Relaxed structures from a DFT study of interstitial C near the interface of SiO2 on the polar faces of 4H-SiC

They can include metastable forms and reference structures, such as a clean host or a free molecule. Learned potentials proposed many of the starting structures, and made any amorphous part.

A periodic cell (C92H8O63Si120, charge -1, net moment 1 μB), relaxed in r2SCAN:
283
Lattice="11.0972 0 0 -0.4268 11.089 0 -0.8096 0.6209 25.9901" pbc="T T T"
C 4.07 4.641 0.497
C 4.942 1.64 0.635
C 3.18 7.632 0.621
C 7.972 1.05 0.722
C 1.895 2.388 0.748
C 0.979 5.309 0.716
C 6.168 6.869 0.69
C 8.294 9.024 0.707
C 2.328 10.567 0.749
C 10.861 0.114 0.757
C 10.024 3.058 0.777
C 7.042 3.895 0.767
C 9.191 6.071 0.811
C 0.194 8.293 0.796
C 5.312 9.82 0.776
Si 3.636 2.903 1.22
Si 2.763 5.86 1.157
Si 6.605 2.179 1.334
Si 5.747 5.135 1.281
Si 7.863 7.323 1.349
Si 4.886 8.089 1.323
Si 1.907 8.824 1.332
Si 7.045 10.325 1.25
Si 4.043 11.049 1.349
Si 1.469 0.666 1.368
Si 0.615 3.586 1.369
Si 8.747 4.321 1.38
Si -0.216 6.59 1.426
Si 9.996 9.502 1.372
Si 9.644 1.369 1.481
C 2.759 5.846 3.115
C 1.478 0.672 3.249
C 6.603 2.154 3.223
C 3.628 2.901 3.151
C 0.628 3.612 3.25
C 5.737 5.114 3.184
C 7.883 7.32 3.229
C 4.887 8.074 3.207
C 1.914 8.809 3.222
C 7.043 10.315 3.178
C 4.044 11.04 3.23
C 9.611 1.39 3.317
C 8.744 4.358 3.253
C -0.213 6.575 3.28
C 10.011 9.523 3.252
Si 6.18 0.431 3.848
Si 3.194 1.181 3.845
Si 5.318 3.389 3.83
Si 2.35 4.128 3.81
Si 7.446 5.596 3.845
Si 4.457 6.343 3.813
Si 1.506 7.075 3.841
Si 6.6 8.574 3.826
Si 0.219 1.898 3.908
Si 8.307 2.634 3.878
Si 10.454 4.846 3.88
Si 9.59 7.806 3.88
Si 3.616 9.31 3.854
Si 0.629 10.029 3.871
Si 8.735 10.753 3.886
C 6.178 0.418 5.742
C 3.192 1.174 5.748
C 5.321 3.382 5.731
C 2.351 4.127 5.723
C 7.449 5.596 5.736
C 4.462 6.344 5.718
C 1.502 7.075 5.737
C 6.598 8.566 5.726
C 3.616 9.305 5.749
C 0.209 1.898 5.782
C 8.305 2.632 5.758
C 10.451 4.85 5.759
C 9.593 7.807 5.761
C 0.631 10.031 5.764
C 8.732 10.755 5.767
Si 1.49 0.67 6.395
Si 9.587 1.396 6.376
Si 6.593 2.138 6.368
Si 3.621 2.894 6.378
Si 0.648 3.63 6.372
Si 8.735 4.361 6.364
Si 5.737 5.111 6.353
Si 2.771 5.845 6.374
Si -0.208 6.579 6.364
Si 7.872 7.327 6.355
Si 4.892 8.068 6.363
Si 1.916 8.799 6.382
Si 10.019 9.532 6.39
Si 7.023 10.278 6.386
Si 4.045 11.027 6.382
C 9.584 1.392 8.246
C 6.587 2.128 8.249
C 0.651 3.629 8.249
C 8.738 4.358 8.238
C 5.733 5.112 8.234
C -0.204 6.583 8.238
C 7.869 7.331 8.228
C 1.487 0.671 8.282
C 3.621 2.887 8.275
C 2.767 5.843 8.271
C 4.893 8.064 8.257
C 1.915 8.797 8.271
C 10.02 9.535 8.271
C 7.021 10.279 8.276
C 4.042 11.021 8.277
Si 10.046 3.107 8.844
Si 6.999 3.859 8.831
Si 9.17 6.114 8.822
Si 7.88 0.918 8.907
Si 4.888 1.652 8.935
Si 1.917 2.402 8.918
Si 4.04 4.609 8.914
Si 1.061 5.347 8.907
Si 6.17 6.831 8.885
Si 3.196 7.566 8.915
Si 0.207 8.302 8.899
Si 8.304 9.045 8.895
Si 5.314 9.784 8.918
Si 2.339 10.523 8.913
Si -0.657 11.267 8.901
C 10.056 3.094 10.702
C 6.991 3.848 10.679
C 9.171 6.117 10.668
C 7.882 0.92 10.811
C 1.912 2.41 10.819
C 4.043 4.609 10.819
C 1.059 5.343 10.813
C 6.171 6.828 10.779
C 3.199 7.566 10.819
C 0.203 8.295 10.787
C 8.303 9.041 10.784
C 5.313 9.782 10.82
C 2.333 10.523 10.799
C -0.664 11.274 10.787
C 4.883 1.649 10.861
Si 8.738 4.353 11.102
Si 1.476 0.675 11.405
Si 9.589 1.423 11.447
Si 6.611 2.162 11.445
Si 5.777 5.091 11.391
Si -0.249 6.56 11.4
Si 7.889 7.296 11.384
Si 1.906 8.799 11.429
Si 10.02 9.542 11.393
Si 7.028 10.274 11.432
Si 3.604 2.901 11.501
Si 0.609 3.621 11.454
Si 2.77 5.843 11.461
Si 4.906 8.057 11.47
Si 4.026 10.996 11.489
C 8.743 4.337 12.824
C 1.476 0.679 13.251
C 5.82 5.073 13.267
C -0.277 6.532 13.299
C 7.908 7.264 13.272
C 1.888 8.796 13.303
C 10.023 9.556 13.255
C 7.029 10.269 13.307
C 9.581 1.447 13.413
C 6.624 2.172 13.366
C 0.566 3.624 13.398
C 2.787 5.858 13.364
C 4.924 8.047 13.408
C 4.022 10.98 13.411
C 3.582 2.921 13.455
Si 7.639 5.434 13.8
Si 9.601 7.814 13.844
Si 8.356 2.873 13.877
Si 10.199 4.79 13.853
Si 4.561 6.29 13.937
Si 1.427 7.074 13.913
Si 0.623 10.049 13.886
Si 8.732 10.769 13.925
Si 6.185 0.419 13.956
Si 3.155 1.149 13.97
Si 0.219 1.871 13.982
Si 5.35 3.4 13.957
Si 6.67 8.519 13.957
Si 2.242 4.196 14.051
Si 3.566 9.21 14.068
C 8.722 4.399 15.149
H 1.266 7.148 15.36
O 9.54 7.945 15.467
O 0.67 10.228 15.518
O 6.158 0.412 15.557
O 2.911 1.069 15.588
O 0.382 1.668 15.631
O 5.512 3.588 15.587
O 4.812 6.127 15.558
O 6.998 8.539 15.579
O 8.733 10.51 15.552
O 1.96 4.496 15.658
O 3.371 8.92 15.676
Si 8.484 9.002 16.136
Si 1.487 0.566 16.239
H 8.702 4.438 16.236
Si 5.168 4.863 16.527
H 10.292 1.741 17.101
Si 2.397 5.142 17.101
O 2.526 6.743 17.079
Si 6.217 0.639 17.16
Si 3.088 8.284 17.18
O 7.285 1.849 17.395
O 3.849 4.494 17.382
O 6.238 5.229 17.672
O 8.791 8.924 17.685
O 6.303 10.283 17.744
O 1.481 0.464 17.819
O 9.87 1.514 17.938
O 4.528 8.223 17.92
C 4.627 0.99 17.972
O 1.958 9.016 18.064
O 3.43 10.96 18.061
O 1.481 4.624 18.331
Si 8.496 2.175 18.417
O 8.678 3.791 18.579
Si 5.653 9.114 18.666
O 8.925 6.479 18.755
Si 1.75 10.434 18.888
Si 8.436 8.016 18.967
O 6.826 8.074 19.107
Si 4.412 2.174 19.341
Si 5.797 4.994 19.258
O 2.854 2.615 19.449
O 5.399 3.442 19.427
Si 8.615 5.096 19.54
Si 1.784 3.769 19.69
H 4.734 5.898 19.688
O 0.253 10.16 19.67
O 8.094 1.478 19.824
O 5.107 9.773 20.02
O 0.392 3.123 20.198
O 7.124 5.227 20.157
O 9.193 8.66 20.221
O 2.565 10.469 20.374
O 4.782 1.274 20.651
Si -0.858 9.794 20.742
O 9.656 4.927 20.761
Si 4.099 10.762 20.795
O 2.358 4.719 20.903
Si 8.679 1.167 21.29
Si -0.611 3.67 21.349
O 9.317 11.042 21.267
O 9.472 2.505 21.78
O 1.024 6.753 21.783
O -0.204 9.113 22.085
Si 1.596 5.299 22.206
O 7.396 0.89 22.265
O 4.607 10.55 22.336
O 0.347 4.278 22.54
Si 0.176 7.722 22.757
Si 5.66 11.504 23.11
O 9.948 6.873 23.219
O 2.508 5.532 23.532
O 5.234 1.57 23.834
O 8.841 4.486 24.098
O 1.123 7.958 24.068
O 4.115 3.714 24.214
O 9.784 2.046 24.33
O 5.085 6 24.304
O 3.933 8.18 24.268
O 6.675 8.272 24.268
O 2.414 10.135 24.341
O 8.737 10.368 24.339
O 0.014 11.25 24.33
O 2.627 1.603 24.364
O 6.201 10.707 24.405
Si 9.593 5.912 24.458
Si 3.679 5.189 24.596
Si 4.088 2.214 24.733
Si 5.326 7.526 24.808
Si 2.443 8.576 24.759
Si 7.341 9.675 24.847
Si 1.514 11.333 24.893
Si 9.647 11.632 24.88
Si 8.81 3.141 25.035
O 7.452 2.168 25.318
O -0.094 5.681 25.278
O 8.543 6.78 25.354
H 1.003 3.018 25.643
H 6.263 4.504 25.662
H -0.636 8.868 25.691
H 4.465 10.449 25.674

A periodic cell (C92H8O63Si120, charge -1, net moment 1 μB), relaxed in r2SCAN:
283
Lattice="11.0972 0 0 -0.4268 11.089 0 -0.8096 0.6209 25.9901" pbc="T T T"
C 4.051 4.627 0.474
C 4.927 1.623 0.64
C 3.166 7.616 0.617
C 7.955 1.03 0.729
C 1.879 2.372 0.746
C 0.965 5.29 0.719
C 6.155 6.854 0.686
C 8.28 9.009 0.71
C 2.314 10.551 0.747
C 10.847 0.097 0.76
C 10.007 3.039 0.78
C 7.027 3.879 0.764
C 9.18 6.054 0.805
C 0.181 8.278 0.794
C 5.297 9.806 0.776
Si 3.62 2.893 1.213
Si 2.749 5.843 1.151
Si 6.59 2.165 1.337
Si 5.728 5.119 1.269
Si 7.85 7.306 1.346
Si 4.872 8.074 1.319
Si 1.893 8.809 1.33
Si 7.029 10.309 1.255
Si 1.455 0.652 1.367
Si 0.599 3.569 1.372
Si 8.732 4.306 1.377
Si -0.23 6.575 1.423
Si 9.983 9.487 1.375
Si 4.028 11.034 1.352
Si 9.629 1.353 1.486
C 3.615 2.893 3.147
C 2.746 5.836 3.111
C 1.465 0.662 3.249
C 6.589 2.145 3.224
C 5.722 5.105 3.177
C 7.87 7.31 3.227
C 4.874 8.065 3.205
C 1.902 8.799 3.22
C 7.03 10.305 3.179
C 4.03 11.03 3.231
C 9.597 1.38 3.321
C 0.614 3.602 3.252
C 8.73 4.35 3.251
C -0.226 6.565 3.277
C 9.998 9.513 3.254
Si 6.167 0.423 3.849
Si 3.181 1.174 3.844
Si 5.304 3.382 3.828
Si 2.336 4.12 3.808
Si 7.431 5.587 3.843
Si 4.444 6.334 3.81
Si 1.493 7.066 3.838
Si 6.587 8.565 3.825
Si 0.206 1.889 3.909
Si 8.294 2.627 3.879
Si 10.44 4.838 3.88
Si 9.577 7.796 3.879
Si 3.603 9.3 3.854
Si 0.616 10.02 3.871
Si 8.722 10.744 3.888
C 6.167 0.415 5.742
C 3.181 1.172 5.747
C 5.309 3.38 5.73
C 2.339 4.124 5.721
C 7.437 5.593 5.734
C 4.45 6.341 5.715
C 1.49 7.071 5.735
C 6.586 8.563 5.725
C 3.604 9.302 5.748
C 0.197 1.895 5.783
C 8.293 2.63 5.758
C 10.438 4.848 5.758
C 9.58 7.804 5.76
C 0.619 10.027 5.764
C 8.72 10.752 5.768
Si 1.479 0.667 6.394
Si 9.574 1.394 6.377
Si 6.581 2.137 6.369
Si 3.61 2.892 6.376
Si 0.636 3.628 6.371
Si 8.723 4.36 6.364
Si 5.725 5.11 6.353
Si 2.759 5.843 6.372
Si -0.22 6.577 6.363
Si 7.86 7.325 6.356
Si 4.881 8.065 6.363
Si 1.904 8.796 6.38
Si 10.007 9.53 6.39
Si 7.011 10.276 6.388
Si 4.034 11.025 6.381
C 9.572 1.396 8.247
C 0.641 3.634 8.246
C 8.726 4.362 8.239
C 5.724 5.116 8.235
C -0.216 6.587 8.237
C 7.858 7.336 8.23
C 1.477 0.674 8.279
C 6.577 2.132 8.25
C 3.611 2.891 8.273
C 2.757 5.847 8.268
C 4.884 8.067 8.257
C 1.905 8.799 8.268
C 10.008 9.538 8.271
C 7.011 10.283 8.277
C 4.033 11.025 8.275
Si 10.035 3.113 8.844
Si 6.988 3.863 8.836
Si 9.159 6.119 8.824
Si 7.869 0.923 8.911
Si 4.879 1.657 8.935
Si 1.907 2.408 8.915
Si 4.031 4.614 8.913
Si 1.051 5.354 8.903
Si 6.161 6.835 8.888
Si 3.186 7.571 8.914
Si 0.196 8.306 8.897
Si 8.293 9.051 8.9
Si 5.306 9.787 8.918
Si 2.331 10.526 8.907
Si -0.668 11.271 8.899
C 10.047 3.106 10.702
C 6.979 3.856 10.685
C 9.159 6.129 10.671
C 7.871 0.93 10.816
C 1.904 2.422 10.812
C 4.035 4.621 10.816
C 1.05 5.357 10.806
C 6.163 6.838 10.784
C 3.191 7.577 10.818
C 0.191 8.306 10.785
C 8.293 9.054 10.793
C 5.308 9.79 10.819
C 2.328 10.53 10.788
C -0.674 11.283 10.782
C 4.875 1.659 10.862
Si 8.728 4.363 11.104
Si 1.47 0.683 11.389
Si 9.58 1.435 11.445
Si 0.603 3.639 11.448
Si 5.767 5.101 11.397
Si -0.259 6.572 11.399
Si 7.879 7.308 11.393
Si 1.895 8.81 11.423
Si 10.011 9.555 11.396
Si 7.016 10.288 11.444
Si 6.6 2.171 11.457
Si 3.595 2.915 11.497
Si 2.762 5.854 11.458
Si 4.898 8.069 11.472
Si 4.021 11.003 11.479
C 8.732 4.351 12.826
C 1.475 0.69 13.226
C 5.81 5.091 13.277
C -0.287 6.547 13.298
C 7.899 7.282 13.287
C 1.874 8.812 13.296
C 10.015 9.573 13.261
C 7.017 10.291 13.331
C 9.578 1.465 13.403
C 6.613 2.186 13.391
C 3.575 2.939 13.447
C 0.564 3.653 13.383
C 2.78 5.873 13.358
C 4.916 8.066 13.415
C 4.019 10.987 13.393
Si 7.633 5.447 13.809
Si 9.596 7.831 13.849
Si 3.157 1.161 13.936
Si 0.225 1.898 13.949
Si 8.356 2.888 13.886
Si 10.193 4.803 13.851
Si 4.547 6.309 13.939
Si 1.42 7.087 13.904
Si 0.617 10.073 13.889
Si 8.73 10.794 13.931
Si 6.162 0.436 13.98
Si 5.335 3.422 13.971
Si 6.662 8.538 13.974
Si 2.238 4.215 14.063
Si 3.547 9.226 14.053
C 8.72 4.414 15.151
H 1.266 7.157 15.351
O 2.966 1.045 15.55
O 9.544 7.96 15.478
O 0.665 10.264 15.525
O 6.049 0.431 15.597
O 0.441 1.733 15.56
O 5.475 3.629 15.603
O 4.776 6.168 15.566
O 6.997 8.571 15.604
O 8.73 10.53 15.558
O 1.997 4.535 15.671
O 3.314 8.93 15.664
Si 8.497 9.025 16.138
Si 1.503 0.635 16.198
H 8.709 4.443 16.237
Si 5.153 4.915 16.543
Si 6.213 0.714 17.172
Si 2.358 5.144 17.162
O 2.38 6.783 17.163
Si 3.033 8.284 17.154
O 7.442 1.741 17.351
O 3.856 4.589 17.442
O 6.269 5.265 17.652
O 8.785 8.968 17.701
O 4.885 1.401 17.808
O 4.5 8.165 17.819
O 9.946 1.485 17.898
O 6.072 10.356 17.866
C 1.673 0.797 18.008
H -0.281 1.91 18.052
O 2.106 9.274 18.054
O 1.357 2.091 18.242
Si 8.595 2.142 18.414
O 1.484 4.548 18.366
O 8.747 3.769 18.531
Si 5.592 9.011 18.641
O 9.018 6.488 18.707
Si 8.423 7.984 18.931
O 6.807 8.002 18.978
Si 1.554 10.426 19.098
Si 4.693 2.138 19.256
Si 5.929 4.964 19.254
O 5.714 3.369 19.383
Si 1.787 3.378 19.529
Si 8.741 5.081 19.488
O 3.232 2.614 19.638
O 8.121 1.473 19.824
H 4.817 5.759 19.764
O 0.132 9.992 19.762
O 4.948 9.449 20.044
O 7.262 5.269 20.122
O 5.149 1.023 20.334
O 0.422 2.865 20.317
O 9.03 8.629 20.273
O 2.595 10.544 20.372
O 9.812 4.869 20.667
O 2.251 4.522 20.801
Si 4.168 10.659 20.752
Si 10.091 9.702 20.858
Si 8.656 1.182 21.311
O 9.27 11.019 21.336
Si -0.559 3.593 21.366
O 1.041 6.682 21.743
O 9.42 2.52 21.816
Si 1.615 5.186 22.098
O -0.284 9.008 22.137
O 7.372 0.897 22.275
O 4.61 10.556 22.306
O 0.341 4.237 22.573
Si 0.191 7.605 22.751
Si 5.653 11.492 23.12
O 9.954 6.775 23.201
O 2.542 5.463 23.432
O 5.204 1.535 23.834
O 8.802 4.453 24.109
O 1.141 7.882 24.05
O 4.146 3.691 24.231
O 9.764 2.022 24.336
O 5.075 5.989 24.29
O 3.932 8.18 24.265
O 6.673 8.249 24.269
O 2.374 10.104 24.324
O 8.722 10.349 24.341
O -0.003 11.235 24.328
O 2.614 1.584 24.367
O 6.185 10.675 24.4
Si 9.585 5.86 24.464
Si 3.666 5.168 24.551
Si 4.073 2.195 24.744
Si 5.316 7.508 24.805
Si 2.432 8.548 24.753
Si 7.331 9.652 24.852
Si 1.497 11.313 24.893
Si 9.632 11.612 24.886
Si 8.787 3.112 25.042
O 7.43 2.141 25.322
O -0.102 5.64 25.285
O 8.551 6.762 25.348
H 0.983 3.007 25.641
H 6.247 4.485 25.659
H -0.651 8.855 25.689
H 4.45 10.437 25.674

A periodic cell (C92H8O63Si120, charge +1, net moment 1 μB), relaxed in r2SCAN:
283
Lattice="11.0972 0 0 -0.4268 11.089 0 -0.8096 0.6209 25.9901" pbc="T T T"
C 4.072 4.631 0.498
C 4.945 1.627 0.635
C 3.18 7.618 0.637
C 7.962 1.03 0.746
C 1.893 2.374 0.749
C 0.974 5.288 0.729
C 6.168 6.86 0.701
C 8.294 9.013 0.724
C 2.328 10.552 0.747
C 10.86 0.101 0.763
C 10.017 3.038 0.781
C 7.038 3.883 0.779
C 9.185 6.054 0.818
C 0.192 8.281 0.803
C 5.311 9.806 0.777
Si 3.634 2.892 1.222
Si 2.758 5.844 1.167
Si 5.746 5.126 1.294
Si 4.885 8.079 1.336
Si 1.903 8.812 1.343
Si 7.04 10.312 1.27
Si 1.469 0.654 1.372
Si 6.601 2.169 1.352
Si 0.61 3.566 1.381
Si 8.741 4.307 1.394
Si -0.22 6.577 1.431
Si 7.862 7.311 1.362
Si 9.996 9.491 1.388
Si 4.042 11.036 1.354
Si 9.639 1.354 1.497
C 2.752 5.84 3.12
C 6.594 2.15 3.236
C 3.623 2.897 3.153
C 5.73 5.111 3.193
C 7.877 7.316 3.239
C 4.881 8.071 3.216
C 1.907 8.805 3.229
C 7.035 10.308 3.19
C 4.038 11.035 3.234
C 1.472 0.666 3.253
C 9.604 1.384 3.329
C 0.62 3.604 3.258
C 8.737 4.352 3.263
C -0.221 6.569 3.284
C 10.005 9.519 3.263
Si 3.187 1.179 3.848
Si 5.31 3.387 3.838
Si 2.342 4.124 3.813
Si 4.449 6.341 3.819
Si 1.497 7.071 3.845
Si 6.593 8.57 3.836
Si 6.172 0.428 3.857
Si 0.212 1.893 3.915
Si 8.299 2.63 3.888
Si 10.446 4.842 3.887
Si 7.439 5.592 3.854
Si 9.583 7.802 3.888
Si 3.608 9.307 3.86
Si 0.622 10.026 3.878
Si 8.727 10.748 3.896
C 5.31 3.387 5.739
C 2.341 4.131 5.727
C 7.439 5.6 5.745
C 4.451 6.349 5.724
C 1.491 7.079 5.743
C 6.587 8.57 5.735
C 6.167 0.422 5.75
C 3.183 1.178 5.753
C 0.198 1.901 5.79
C 8.294 2.636 5.768
C 10.44 4.854 5.766
C 9.582 7.812 5.769
C 3.605 9.309 5.756
C 0.62 10.035 5.772
C 8.721 10.759 5.777
Si 1.479 0.675 6.396
Si 9.575 1.401 6.38
Si 6.581 2.145 6.371
Si 3.61 2.9 6.378
Si 0.637 3.635 6.373
Si 8.724 4.367 6.368
Si 5.726 5.118 6.357
Si 2.76 5.851 6.375
Si -0.22 6.585 6.366
Si 7.861 7.333 6.36
Si 4.881 8.073 6.367
Si 1.905 8.804 6.384
Si 10.007 9.537 6.394
Si 7.011 10.283 6.391
Si 4.034 11.032 6.384
C 8.723 4.372 8.247
C 5.72 5.126 8.243
C -0.22 6.596 8.244
C 7.854 7.346 8.239
C 1.473 0.683 8.287
C 9.569 1.405 8.254
C 6.573 2.141 8.255
C 3.607 2.9 8.28
C 0.637 3.643 8.253
C 2.754 5.857 8.276
C 4.88 8.077 8.267
C 1.901 8.81 8.278
C 10.004 9.548 8.28
C 7.006 10.291 8.284
C 4.028 11.034 8.284
Si 10.03 3.123 8.841
Si 6.984 3.873 8.834
Si 9.155 6.13 8.824
Si 7.862 0.931 8.905
Si 4.874 1.667 8.931
Si 1.902 2.416 8.912
Si 4.027 4.625 8.912
Si 1.047 5.365 8.901
Si 6.157 6.846 8.889
Si 3.182 7.581 8.914
Si 0.191 8.316 8.897
Si 8.288 9.06 8.9
Si 5.301 9.798 8.92
Si 2.325 10.537 8.909
Si -0.672 11.28 8.898
C 10.036 3.118 10.704
C 6.971 3.868 10.688
C 9.151 6.142 10.676
C 7.857 0.939 10.816
C 1.895 2.431 10.821
C 4.027 4.632 10.824
C 1.045 5.372 10.811
C 6.155 6.849 10.793
C 3.183 7.59 10.828
C 0.183 8.318 10.793
C 8.282 9.065 10.8
C 5.297 9.803 10.833
C 2.316 10.544 10.802
C -0.681 11.294 10.793
C 4.866 1.671 10.865
Si 8.718 4.377 11.098
Si 1.46 0.696 11.39
Si 9.561 1.444 11.424
Si 6.591 2.184 11.444
Si 0.593 3.655 11.429
Si 5.759 5.112 11.394
Si -0.268 6.584 11.393
Si 7.871 7.32 11.393
Si 1.885 8.821 11.418
Si 9.999 9.564 11.39
Si 7.007 10.299 11.443
Si 3.587 2.925 11.485
Si 2.756 5.868 11.454
Si 4.891 8.08 11.471
Si 4.009 11.021 11.474
C 8.72 4.368 12.824
C 1.456 0.708 13.26
C 5.801 5.102 13.283
C -0.297 6.56 13.301
C 7.888 7.295 13.298
C 1.863 8.826 13.305
C 9.996 9.583 13.266
C 7.005 10.303 13.342
C 9.546 1.474 13.39
C 6.6 2.2 13.385
C 0.551 3.673 13.376
C 2.775 5.889 13.37
C 4.907 8.081 13.43
C 4.001 11.012 13.411
C 3.563 2.952 13.452
Si 10.177 4.822 13.845
Si 7.621 5.462 13.807
Si 3.15 1.19 13.939
Si 0.172 1.933 13.883
Si 8.334 2.906 13.871
Si 4.549 6.322 13.944
Si 1.406 7.097 13.9
Si 9.584 7.837 13.854
Si 0.591 10.068 13.867
Si 8.712 10.802 13.932
Si 6.156 0.455 13.969
Si 5.327 3.433 13.963
Si 2.23 4.228 14.035
Si 6.655 8.55 13.984
Si 3.543 9.249 14.032
C 8.71 4.422 15.151
H 1.243 7.178 15.347
O 0.304 1.766 15.55
O 9.549 7.978 15.489
O 0.615 10.279 15.54
O 6.035 0.469 15.592
O 2.9 1.117 15.598
O 5.452 3.617 15.604
O 4.809 6.184 15.582
O 6.998 8.587 15.622
O 8.734 10.548 15.578
O 1.984 4.519 15.663
O 3.305 9.009 15.668
Si 1.411 0.681 16.048
H 8.695 4.458 16.238
Si 8.499 9.032 16.154
Si 5.176 4.911 16.538
H 10.263 1.693 16.929
Si 2.382 5.191 17.092
O 2.402 6.819 17.114
Si 3.076 8.292 17.103
Si 6.255 0.72 17.153
O 7.477 1.765 17.334
O 3.86 4.641 17.436
O 6.291 5.158 17.68
O 8.802 8.951 17.728
O 4.916 1.355 17.835
O 4.502 8.22 17.827
O 6.164 10.361 17.817
C 1.411 1.015 17.906
O 10.057 1.461 17.852
O 2.108 9.236 18.065
O 1.479 4.653 18.325
Si 8.656 2.112 18.382
O 8.837 3.721 18.511
Si 5.644 9.041 18.601
O 9.011 6.442 18.686
O 1.701 0.478 18.948
O 6.785 7.949 18.916
Si 8.4 7.927 18.919
Si 4.556 2.139 19.214
O 3.05 2.719 19.216
Si 5.938 4.902 19.282
Si 1.573 9.893 19.414
O 5.591 3.326 19.495
Si 8.777 5.034 19.473
Si 1.922 3.789 19.637
O 8.241 1.407 19.774
H 4.876 5.769 19.779
O 0.08 9.575 19.816
O 5.058 9.566 19.998
O 7.3 5.144 20.121
O 0.605 3.008 20.177
O 8.904 8.509 20.338
O 4.646 1.028 20.378
O 9.869 4.849 20.64
O 2.603 10.055 20.623
Si 4.157 10.577 20.84
O 2.469 4.73 20.857
Si 9.987 9.528 20.946
Si 8.739 1.147 21.289
Si -0.439 3.591 21.293
O 9.296 10.94 21.282
O 9.627 2.435 21.708
O 1.049 6.725 21.779
O 7.425 0.953 22.227
Si 1.69 5.28 22.181
O -0.379 8.961 22.253
O 4.739 10.547 22.326
O 0.483 4.207 22.491
Si 0.167 7.573 22.847
Si 5.735 11.543 23.143
O 9.953 6.688 23.205
O 2.576 5.541 23.501
O 5.236 1.582 23.786
O 8.805 4.417 24.096
O 1.129 7.863 24.112
O 4.112 3.699 24.211
O 2.66 1.555 24.347
O 9.727 1.995 24.309
O 5.114 5.988 24.314
O 3.931 8.159 24.273
O 6.664 8.286 24.271
O 2.367 10.082 24.311
O 8.764 10.322 24.342
O 0.018 11.264 24.318
O 6.264 10.742 24.417
Si 9.56 5.821 24.498
Si 3.709 5.179 24.611
Si 4.099 2.201 24.74
Si 5.331 7.515 24.826
Si 2.441 8.539 24.786
Si 7.361 9.66 24.874
Si 1.516 11.307 24.896
Si 9.649 11.606 24.893
Si 8.781 3.093 25.055
O 7.415 2.148 25.337
O -0.112 5.634 25.295
O 8.521 6.734 25.352
H 0.998 3.007 25.644
H 6.263 4.492 25.675
H -0.644 8.863 25.698
H 4.465 10.433 25.675
